Relaxed structures: F-43m AgI(110) on F-43m ScAuSn(110)

1 cell of AgI(110) on 1 of ScAuSn(110), with [1-10] along [1-10]; the film is strained by −1.0% and −1.0% in the plane and +1.4% along its normal. The learned potential PET-MAD placed the film on the substrate, for up to three pairs of terminations. DFT then relaxed up to 6 Å on each side of the interface, with the rest of the substrate held and the rest of the film rigid, and the same atoms of each slab alone.

The interface (8 Ag, 10 Au, 8 I, 10 Sc and 10 Sn atoms), relaxed in r2SCAN+rVV10:
46
Lattice="4.5607 0 0 0 6.4499 0 0 0 53.76" pbc="T T F"
Sn 2.275 0.13 7.218
Sc 2.279 3.28 7.548
Au 4.56 4.958 7.498
Sc 0.002 0.005 9.714
Au 2.281 1.576 9.741
Sn 4.559 3.204 9.725
Sn 2.28 0 12.012
Sc 2.28 3.225 12.012
Au 0 4.837 12.012
Sc 0 0 14.293
Au 2.28 1.613 14.293
Sn 0 3.225 14.293
Sn 2.28 0 16.573
Sc 2.28 3.225 16.573
Au 0 4.837 16.573
Sc 0 0 18.853
Au 2.28 1.613 18.853
Sn 0 3.225 18.853
Sn 2.28 0 21.134
Sc 2.28 3.225 21.134
Au 0 4.837 21.134
Sc 0 0 23.414
Au 2.28 1.613 23.414
Sn 0 3.225 23.414
Sc 2.274 3.216 25.707
Au 4.551 4.846 25.669
Sn 2.267 6.404 25.672
Au 2.282 1.581 27.85
Sn 0.005 3.257 27.991
Sc 4.54 6.325 28.044
Ag 2.316 4.041 29.355
I 1.777 0.202 30.403
I 3.444 3.557 32.266
Ag 1.156 2.031 32.673
I 0.938 0.145 34.713
Ag 3.219 4.937 34.715
Ag 0.939 1.712 37.05
I 3.218 3.37 37.048
I 0.938 0.145 39.383
Ag 3.219 4.937 39.385
Ag 0.939 1.712 41.72
I 3.218 3.37 41.718
I 0.992 0.042 43.986
Ag 3.29 4.739 44.205
Ag 0.888 2.609 45.164
I 3.174 3.346 46.599

The strained slab of F-43m AgI(110) alone (8 Ag and 8 I atoms), relaxed in r2SCAN+rVV10:
16
Lattice="4.5607 0 0 0 6.4499 0 0 0 30.24" pbc="T T F"
I 1.296 0.105 6.775
Ag 3.616 5.648 8.093
Ag 0.63 1.508 9.077
I 2.994 3.232 9.345
I 0.881 0.145 11.579
Ag 3.162 4.937 11.58
Ag 0.881 1.712 13.915
I 3.161 3.37 13.914
I 0.881 0.145 16.249
Ag 3.162 4.937 16.25
Ag 0.881 1.712 18.586
I 3.161 3.37 18.584
I 0.934 0.042 20.852
Ag 3.232 4.738 21.071
Ag 0.831 2.609 22.029
I 3.117 3.346 23.465
